Relaxed point defects in Sc2O3 (Ia-3)

Each is one defect in a periodic cell, named by the atoms that it adds and removes. Nearby atoms may have rearranged, and its site needn't be the most stable one. Unless it was free, the lattice is the bulk crystal's, which may come from another functional.

One interstitial H atom (HO48Sc32, charge +1), loosely relaxed in r2SCAN:
81
Lattice="0 0 -9.8355 0 9.8355 0 9.8355 0 0" pbc="T T T"
Sc 7.375 0.34 -9.832
Sc 4.912 2.453 -9.5
Sc 9.828 7.372 -9.493
O 3.394 1.152 -8.777
O 6.425 3.745 -8.765
O 1.513 6.086 -8.765
O 8.314 8.662 -8.764
O 8.773 1.513 -8.662
O 1.041 3.405 -8.676
O 5.978 6.438 -8.67
O 3.844 8.289 -8.684
O 6.084 1.066 -8.311
O 3.73 3.835 -8.308
O 8.659 5.978 -8.322
O 1.166 8.768 -8.324
Sc 2.374 2.464 -7.453
Sc 4.588 9.755 -7.451
Sc 7.398 2.454 -7.394
Sc 0.331 4.931 -7.373
Sc 5.251 4.934 -7.394
Sc 2.44 7.376 -7.378
Sc 7.382 7.363 -7.376
Sc 9.491 9.822 -7.375
H 4.721 2.283 -6.492
O 6.091 8.752 -6.45
O 1.214 1.054 -6.43
O 8.641 3.853 -6.431
O 3.737 6 -6.442
O 4.005 1.637 -6.18
O 5.901 3.327 -6.098
O 1.061 6.436 -6.089
O 8.767 8.31 -6.088
O 8.328 1.167 -5.985
O 1.514 3.739 -6
O 6.42 6.059 -5.988
O 3.415 8.72 -6.006
Sc 9.834 2.457 -5.261
Sc 4.917 7.376 -5.269
Sc 2.429 0.316 -4.885
Sc 7.374 4.567 -4.915
Sc 2.455 5.262 -4.924
Sc 7.379 9.481 -4.921
Sc 9.822 7.365 -4.571
Sc 4.952 2.486 -4.401
O 8.306 6.076 -3.864
O 1.519 8.668 -3.867
O 6.456 1.165 -3.824
O 3.391 3.753 -3.83
O 3.842 6.441 -3.754
O 5.984 8.314 -3.755
O 1.059 1.511 -3.744
O 8.77 3.393 -3.748
O 3.747 1.061 -3.432
O 6.096 3.859 -3.375
O 1.163 5.983 -3.404
O 8.665 8.76 -3.402
Sc 9.482 4.918 -2.46
Sc 2.452 7.37 -2.463
Sc 7.374 7.37 -2.464
Sc 0.336 9.827 -2.455
Sc 5.272 9.815 -2.453
Sc 7.401 2.45 -2.437
Sc 2.437 2.461 -2.448
Sc 4.553 4.938 -2.447
O 8.664 1.056 -1.511
O 1.166 3.85 -1.523
O 6.081 5.982 -1.522
O 3.742 8.767 -1.531
O 5.981 1.514 -1.171
O 3.843 3.398 -1.171
O 8.762 6.434 -1.176
O 1.059 8.31 -1.181
O 1.512 1.167 -1.066
O 8.318 3.742 -1.061
O 3.387 6.087 -1.071
O 6.435 8.661 -1.068
Sc 9.826 2.454 -0.357
Sc 4.919 7.368 -0.366
Sc 2.451 4.575 -0.009
Sc 7.371 5.261 -0.002
Sc 2.447 9.479 -0.014

One interstitial H atom (HO48Sc32, charge -1), loosely relaxed in r2SCAN:
81
Lattice="0 0 -9.8355 0 9.8355 0 9.8355 0 0" pbc="T T T"
Sc 2.474 4.589 -9.821
Sc 7.389 5.276 -9.821
Sc 2.494 9.483 -9.823
Sc 4.953 2.441 -9.477
Sc 9.759 7.502 -9.54
O 3.421 1.176 -8.754
O 6.451 3.751 -8.762
O 1.527 6.111 -8.769
O 8.803 1.516 -8.679
O 1.084 3.418 -8.657
O 5.986 6.435 -8.637
O 3.859 8.323 -8.644
O 8.252 8.691 -8.614
O 6.113 1.066 -8.306
O 3.763 3.853 -8.302
O 8.673 6.02 -8.309
O 1.158 8.801 -8.317
Sc 4.592 0.014 -7.362
Sc 2.465 2.463 -7.369
Sc 7.388 2.452 -7.385
Sc 0.36 4.949 -7.39
Sc 5.273 4.92 -7.361
Sc 2.451 7.385 -7.38
Sc 9.482 0.009 -7.342
Sc 7.38 7.373 -7.329
O 1.178 1.078 -6.417
O 8.678 3.871 -6.44
O 3.753 5.997 -6.432
O 6.084 8.773 -6.404
O 3.855 1.531 -6.074
O 6 3.401 -6.083
O 1.075 6.449 -6.081
O 8.78 8.315 -6.058
O 8.327 1.189 -5.975
O 1.534 3.76 -5.979
O 3.397 8.676 -5.963
O 6.426 6.09 -5.949
Sc 0.017 2.471 -5.246
Sc 4.928 7.395 -5.238
Sc 2.445 0.358 -4.883
Sc 7.397 4.594 -4.907
Sc 2.475 5.27 -4.913
Sc 7.377 9.503 -4.908
Sc 4.924 2.472 -4.563
Sc 0.016 7.386 -4.557
O 6.436 1.195 -3.85
O 8.776 3.429 -3.751
O 3.405 3.75 -3.837
O 8.337 6.121 -3.823
O 1.525 8.672 -3.811
O 1.069 1.528 -3.724
O 3.885 6.425 -3.743
O 6.016 8.334 -3.712
O 8.684 8.809 -3.464
O 3.754 1.072 -3.384
O 6.092 3.884 -3.409
O 1.2 5.983 -3.398
Sc 7.375 2.505 -2.457
Sc 9.505 4.927 -2.46
Sc 2.506 7.378 -2.461
Sc 5.277 0.013 -2.446
Sc 2.455 2.448 -2.448
Sc 4.597 4.925 -2.44
Sc 7.493 7.489 -2.344
Sc 0.294 9.755 -2.327
O 8.694 1.221 -1.584
O 1.191 3.859 -1.51
O 6.123 6.012 -1.5
O 3.776 8.778 -1.517
O 6.025 1.523 -1.163
O 3.872 3.394 -1.157
O 8.811 6.37 -1.151
O 8.32 3.775 -1.055
O 3.435 6.083 -1.059
O 1.222 8.248 -1.14
O 1.517 1.156 -1.032
O 6.373 8.682 -1.025
H 8.81 8.799 -1.025
Sc 0.013 2.493 -0.351
Sc 4.93 7.375 -0.33
Sc 7.508 0.291 -0.078

One interstitial H atom (HO96Sc64, atomic moments summing to 0.7 μB), relaxed in r2SCAN:
161
Lattice="-9.8355 -9.8355 0 -9.8355 0 -9.8355 0 -9.8355 -9.8355" pbc="T T T"
O -11.375 -11.001 -18.564
O -13.689 -13.238 -18.497
O -15.924 -15.821 -18.151
Sc -17.213 -17.213 -17.213
Sc -14.406 -14.756 -17.21
Sc -12.299 -12.298 -17.201
Sc -10.188 -9.836 -17.202
O -15.925 -13.686 -16.275
O -13.586 -10.903 -16.266
O -8.666 -8.768 -16.271
O -15.82 -18.151 -15.924
O -13.686 -16.275 -15.925
O -10.902 -11.357 -15.913
O -18.151 -15.923 -15.821
O -13.238 -13.584 -15.815
O -11.355 -8.664 -15.819
Sc -14.756 -12.292 -15.102
Sc -9.836 -7.375 -15.103
Sc -12.293 -15.102 -14.756
Sc -17.21 -14.406 -14.755
Sc -12.294 -10.186 -14.751
Sc -7.377 -9.484 -14.752
Sc -14.755 -17.21 -14.405
Sc -9.834 -12.294 -14.399
O -13.237 -18.497 -13.689
O -16.275 -15.925 -13.686
O -11.355 -13.582 -13.687
O -8.315 -11.004 -13.686
O -13.232 -8.665 -13.687
O -10.904 -16.267 -13.586
O -15.815 -13.238 -13.584
O -13.688 -11.355 -13.582
O -8.77 -8.314 -13.582
O -10.903 -6.437 -13.585
O -13.583 -15.816 -13.238
O -18.497 -13.69 -13.238
O -8.665 -13.687 -13.232
O -11.005 -10.901 -13.231
O -6.089 -8.768 -13.235
Sc -12.298 -17.201 -12.299
Sc -15.101 -14.757 -12.292
Sc -10.186 -14.751 -12.294
Sc -17.201 -12.299 -12.298
Sc -12.293 -12.294 -12.294
Sc -7.378 -12.294 -12.294
Sc -14.399 -9.834 -12.293
Sc -9.485 -9.836 -12.292
Sc -4.573 -9.834 -12.295
Sc -12.294 -7.377 -12.294
Sc -7.376 -7.378 -12.292
Sc -10.181 -4.925 -12.297
O -11.001 -18.564 -11.375
O -8.663 -15.819 -11.356
O -13.581 -13.687 -11.355
O -15.914 -10.902 -11.357
O -6.095 -10.902 -11.356
O -11.005 -8.769 -11.356
O -8.663 -5.987 -11.356
O -10.9 -13.23 -11.005
O -18.564 -11.375 -11
O -8.77 -11.356 -11.004
O -13.685 -8.315 -11.004
O -3.848 -8.313 -11.008
O -5.982 -6.44 -11.004
O -10.893 -3.427 -11.001
O -11.357 -15.914 -10.902
O -16.266 -13.586 -10.903
O -6.437 -13.585 -10.903
O -13.23 -11.005 -10.9
O -3.426 -11.001 -10.893
O -8.315 -8.666 -10.9
O -11.356 -6.094 -10.902
Sc -9.836 -17.202 -10.189
Sc -14.751 -12.294 -10.186
Sc -4.924 -12.297 -10.182
Sc -9.834 -7.377 -10.185
Sc -7.375 -15.103 -9.836
Sc -12.293 -14.399 -9.834
Sc -17.203 -10.189 -9.836
Sc -7.377 -10.185 -9.834
Sc -12.292 -9.484 -9.835
Sc -2.453 -9.482 -9.842
Sc -7.377 -5.266 -9.836
Sc -12.295 -4.573 -9.833
Sc -9.835 -12.292 -9.484
Sc -14.752 -7.378 -9.484
Sc -4.914 -7.379 -9.484
Sc -9.842 -2.453 -9.481
O -8.314 -13.582 -8.771
O -11.356 -11.005 -8.77
O -16.271 -8.666 -8.769
O -6.436 -8.666 -8.768
O -13.235 -6.089 -8.768
O -3.397 -6.086 -8.769
O -8.315 -3.745 -8.769
O -8.769 -16.271 -8.666
O -13.686 -13.232 -8.665
O -15.819 -11.355 -8.664
O -5.987 -11.355 -8.664
O -10.9 -8.315 -8.666
O -1.062 -8.318 -8.669
O -8.768 -6.436 -8.665
O -11.004 -13.685 -8.315
O -8.666 -10.901 -8.315
O -13.581 -8.771 -8.314
O -3.744 -8.77 -8.315
O -6.087 -5.984 -8.316
O -11.008 -3.849 -8.313
O -8.67 -1.062 -8.318
Sc -9.484 -14.752 -7.378
Sc -12.295 -12.294 -7.378
Sc -7.377 -12.292 -7.377
Sc -15.103 -9.836 -7.375
Sc -10.185 -9.834 -7.377
Sc -5.266 -9.836 -7.377
Sc -12.292 -7.376 -7.377
Sc -7.376 -7.376 -7.376
Sc -2.46 -7.376 -7.378
Sc -9.484 -4.914 -7.379
Sc -4.567 -4.917 -7.376
Sc -7.378 -2.46 -7.376
O -13.585 -10.902 -6.437
O -8.665 -8.768 -6.436
O -11.005 -5.982 -6.441
O -1.169 -5.983 -6.439
O -6.088 -3.851 -6.437
O -8.767 -13.234 -6.089
O -10.903 -11.356 -6.094
O -5.983 -8.316 -6.087
O -3.852 -6.437 -6.087
O -8.768 -3.396 -6.086
O -6.441 -11.005 -5.982
O -11.355 -8.664 -5.986
O -8.316 -6.086 -5.983
O -3.397 -3.746 -5.983
O -6.439 -1.169 -5.983
Sc -9.836 -7.376 -5.266
Sc -4.917 -2.46 -5.266
Sc -12.297 -10.182 -4.924
Sc -7.378 -9.484 -4.914
Sc -2.46 -5.266 -4.917
Sc -7.376 -4.567 -4.917
Sc -9.833 -12.296 -4.573
Sc -4.917 -7.376 -4.566
O -6.437 -6.088 -3.852
O -8.313 -11.008 -3.849
O -1.516 -3.745 -3.848
O -8.769 -8.315 -3.745
O -5.983 -3.397 -3.747
O -3.848 -1.517 -3.745
O -11.001 -10.893 -3.427
O -6.086 -8.769 -3.397
O -3.746 -5.984 -3.397
Sc -9.482 -9.842 -2.453
Sc -7.376 -7.378 -2.46
Sc -5.265 -4.917 -2.46
Sc -2.447 -2.447 -2.447
O -3.744 -3.848 -1.516
O -5.983 -6.438 -1.169
O -8.318 -8.67 -1.062
H -1.102 -1.103 -1.103
